Relaxed structures from a DFT study of these cases, among others:
- the reaction MgBr* + F* + HBr(g) → MgBr2* + HF(g) at a top Mg atom (originally bonded to 5 F) on MgF2(110)
- the reaction MgBr2* → Mg vacancy + MgBr2(g) at a top Mg atom (originally bonded to 5 F) on MgF2(110)
- the reaction Mg* + 2 F* → Mg vacancy + MgF2(g) at a top Mg atom (originally bonded to 5 F) on MgF2(110)
- the reaction Mg* + 2 F* + 2 HBr(g) → Mg vacancy + MgBr2(g) + 2 HF(g) at a top Mg atom (originally bonded to 5 F) on MgF2(110)
- the vacancy left by removing a top Mg atom (originally bonded to 5 F) and 2 F on MgF2(110)
- the etch reaction MgF2(s) + 2 HBr(g) → MgBr2(g) + 2 HF(g) of bulk MgF2 (P42/mnm)
- the reaction MgBr* + F* + SiBr4(g) → MgBr2* + SiFBr3(g) at a top Mg atom (originally bonded to 5 F) on MgF2(110)
- the reaction Mg* + 2 F* + 2 SiBr4(g) → Mg vacancy + MgBr2(g) + 2 SiFBr3(g) at a top Mg atom (originally bonded to 5 F) on MgF2(110)

They can include metastable forms and reference structures, such as a clean host or a free molecule. Learned potentials proposed many of the starting structures, and made any amorphous part.

A slab (Br2F94Mg48), relaxed in r2SCAN+rVV10 with the first 40 atoms held:
144
Lattice="13.0206 0 0 6.5103 12.1487 0 0 0 30" pbc="T T F"
F 0.002 -0.001 6
F 6.512 -0.001 6
F 6.512 3.036 6
F 13.023 3.036 6
F 6.512 6.074 6
F 13.022 6.073 6
F 6.512 9.111 6
F 13.022 9.111 6
Mg 6.51 1.518 7.135
Mg 13.02 1.518 7.135
Mg 6.51 4.555 7.135
Mg 13.02 4.555 7.135
Mg 6.51 7.592 7.135
Mg 13.02 7.592 7.135
Mg 6.51 10.629 7.135
Mg 13.02 10.629 7.135
F 2.028 1.517 7.167
F 4.482 1.518 7.162
F 8.538 1.517 7.167
F 10.992 1.518 7.162
F 4.481 4.555 7.162
F 8.538 4.554 7.167
F 10.992 4.554 7.162
F 15.048 4.555 7.167
F 4.481 7.592 7.163
F 8.538 7.591 7.167
F 10.992 7.591 7.162
F 15.048 7.592 7.167
F 8.538 10.629 7.167
F 10.992 10.629 7.162
F 15.048 10.629 7.167
F 17.503 10.629 7.162
Mg 3.255 -0.001 7.346
Mg 9.765 -0.001 7.346
Mg 3.255 3.036 7.346
Mg 9.765 3.036 7.346
Mg 3.255 6.074 7.346
Mg 9.765 6.073 7.346
Mg 9.765 9.11 7.346
Mg 16.275 9.111 7.346
F 6.5 0.003 8.542
F 6.496 6.069 8.544
F 13.003 6.066 8.548
F 6.487 9.114 8.543
F 12.994 9.111 8.542
F 13.007 0.003 8.555
F 6.499 3.038 8.559
F 13.004 3.034 8.558
F 16.323 9.118 9.249
F 3.3 0.015 9.27
F 9.798 0.007 9.258
F 3.304 3.031 9.283
F 9.8 3.036 9.26
F 3.298 6.052 9.256
F 9.799 6.065 9.255
F 9.804 9.114 9.252
Mg 0.038 0.009 10.545
F 1.325 1.522 10.494
F 7.823 1.527 10.504
Mg 9.783 1.52 10.536
Mg 6.536 3.041 10.545
F 14.334 4.545 10.497
F 7.823 4.556 10.499
Mg 9.784 4.555 10.532
Mg 6.535 6.086 10.511
Mg 13.047 6.065 10.53
F 7.824 7.607 10.454
Mg 9.777 7.59 10.518
F 14.326 7.591 10.453
Mg 16.281 7.593 10.502
Mg 6.523 9.118 10.519
Mg 13.034 9.101 10.52
F 7.818 10.628 10.479
Mg 9.772 10.63 10.527
F 14.336 10.611 10.452
Mg 16.29 10.631 10.527
Mg 13.054 12.136 10.506
Mg 3.282 1.524 10.596
F 5.247 1.517 10.599
F 11.742 1.518 10.598
Mg 13.055 3.03 10.55
Mg 3.268 4.543 10.574
F 11.742 4.542 10.592
F 5.238 4.555 10.609
F 5.224 7.596 10.561
F 11.735 7.578 10.566
F 11.736 10.63 10.574
F 18.25 10.65 10.585
F 9.713 3.043 11.804
F 9.724 6.078 11.796
F 16.197 6.111 11.776
F 9.743 9.096 11.787
F 16.233 9.105 11.782
F 9.677 12.112 11.825
F 16.214 12.146 11.798
F 3.216 3.044 11.888
F 0.16 0.051 12.549
F 6.686 6.143 12.479
F 13.144 6.053 12.513
F 6.608 9.134 12.496
F 13.132 9.07 12.499
F 13.215 12.074 12.472
F 13.171 2.996 12.556
F 6.666 3.062 12.596
F 4.617 1.434 13.398
F 4.622 4.747 13.554
F 10.976 1.515 13.72
Mg 9.81 3.054 13.713
Mg 9.797 6.075 13.707
Mg 16.282 6.112 13.68
Mg 9.793 9.077 13.697
Mg 16.315 9.111 13.691
F 17.54 10.613 13.719
Mg 9.956 12.057 13.735
Mg 16.301 12.133 13.71
Mg 6.559 1.422 13.823
Mg 3.628 3.111 13.843
F 11.032 4.583 13.75
F 4.528 7.611 13.811
F 11.042 7.571 13.836
F 11.091 10.515 13.772
Mg 13.105 4.535 13.931
Mg 6.581 4.681 13.859
F 8.582 7.589 13.946
Mg 13.063 7.56 13.928
F 15.086 7.614 13.946
Mg 6.552 7.653 13.904
F 8.603 10.606 13.94
Mg 13.093 10.552 13.903
Mg 6.553 10.652 13.911
F 8.557 1.531 14.01
Mg 12.925 1.521 13.986
F 8.575 4.546 14.009
F 15.186 4.539 14.014
F 15.101 10.62 13.995
F 6.541 6.15 15.038
F 12.917 12.088 14.988
F 12.713 3.065 15.065
F 13.044 6.047 15.062
F 6.497 9.149 15.053
F 13.034 9.068 15.068
F 19.209 12.12 15.056
Br 2.298 1.493 15.298
Br 5.88 3.043 15.745
